Relaxed structures: Pm-3m TlBr(110) on Fd-3m Si(110)

1 cell of TlBr(110) on 1 of Si(110), with [001] along [1-10]; the film is strained by −2.8% and −2.8% in the plane and +2.4% along its normal. The learned potential PET-MAD placed the film on the substrate, for up to three pairs of terminations. DFT then relaxed up to 6 Å on each side of the interface, with the rest of the substrate held and the rest of the film rigid, and the same atoms of each slab alone.

The interface (7 Br, 2 H, 24 Si and 7 Tl atoms), relaxed in r2SCAN+rVV10:
40
Lattice="3.8403 0 0 0 5.431 0 0 0 56" pbc="T T F"
H 0.008 2.223 6.763
H 1.932 4.58 6.763
Si 1.927 0.02 7.979
Si 0.008 1.355 7.98
Si 0.006 2.723 9.879
Si 1.927 4.077 9.878
Si 1.922 0.004 11.793
Si 0.004 1.359 11.792
Si 0 2.716 13.706
Si 1.92 4.073 13.706
Si 1.92 0 15.626
Si 0 1.358 15.626
Si 0 2.716 17.547
Si 1.92 4.073 17.547
Si 1.92 0 19.467
Si 0 1.358 19.467
Si 0 2.716 21.387
Si 1.92 4.073 21.387
Si 1.92 0 23.307
Si 0 1.358 23.307
Si 3.837 2.713 25.23
Si 1.917 4.069 25.233
Si 1.914 0.026 27.145
Si 3.834 1.366 27.154
Si 1.914 3.927 28.906
Si 3.835 2.618 29.129
Br 1.908 4.94 31.091
Tl 3.82 1.97 31.899
Br 1.871 3.38 34.882
Tl 3.789 0.637 35.005
Br 1.869 0.676 37.758
Tl 3.789 3.391 37.758
Tl 3.789 0.676 40.619
Br 1.869 3.391 40.619
Br 1.869 0.676 43.48
Tl 3.789 3.391 43.48
Tl 3.779 0.678 46.4
Br 1.857 3.394 46.407
Br 1.851 0.683 49.199
Tl 3.771 3.389 49.18

The strained slab of Pm-3m TlBr(110) alone (7 Br and 7 Tl atoms), relaxed in r2SCAN+rVV10:
14
Lattice="3.8403 0 0 0 5.431 0 0 0 30.24" pbc="T T F"
Br 1.842 0.679 6.54
Tl 3.759 3.393 6.555
Tl 3.777 0.683 9.339
Br 1.852 3.392 9.333
Br 1.869 0.676 12.259
Tl 3.789 3.391 12.259
Tl 3.789 0.676 15.12
Br 1.869 3.391 15.12
Br 1.869 0.676 17.981
Tl 3.789 3.391 17.981
Tl 3.779 0.678 20.901
Br 1.857 3.394 20.908
Br 1.851 0.682 23.7
Tl 3.771 3.389 23.681
